Relaxed point defects in VC2Sc2 (P-3m1)

Each is one defect in a periodic cell, named by the atoms that it adds and removes. Nearby atoms may have rearranged, and its site needn't be the most stable one. Unless it was free, the lattice is the bulk crystal's, which may come from another functional.

One interstitial H atom (C14HSc14V7, net moment 1.7 μB), relaxed in r2SCAN with the lattice free:
36
Lattice="0 0 -7.8071 -6.2866 -5.4443 0 -1.5716 8.1665 0" pbc="T T T"
C -6.285 -3.633 -6.676
C -4.713 -0.907 -6.685
C -1.566 -0.907 -6.676
C -6.287 1.817 -6.676
C -3.142 1.819 -6.685
C -4.709 4.535 -6.685
C -1.573 4.534 -6.685
Sc -6.285 -1.808 -5.442
Sc -3.147 -1.819 -5.442
Sc -4.707 0.905 -5.442
Sc -1.579 0.912 -5.447
Sc -6.276 3.635 -5.447
Sc -3.141 3.63 -5.433
Sc -1.569 6.341 -5.447
H -7.856 2.722 -3.941
Sc -6.285 -3.619 -2.435
Sc -4.713 -0.907 -2.449
Sc -1.578 -0.913 -2.435
Sc -6.275 1.81 -2.435
Sc -3.147 1.817 -2.441
Sc -4.708 4.541 -2.441
Sc -1.569 4.53 -2.441
C -6.281 -1.812 -1.197
C -3.145 -1.813 -1.197
C -4.712 0.903 -1.197
C -1.567 0.905 -1.207
C -6.288 3.629 -1.207
C -3.141 3.63 -1.197
C -1.569 6.355 -1.207
V -4.714 -2.717 -0.04
V -6.28 -0.002 -0.04
V -3.145 -0.003 -0.04
V -7.856 2.722 -0.038
V -4.709 2.725 -0.035
V -1.574 2.724 -0.035
V -3.141 5.439 -0.035
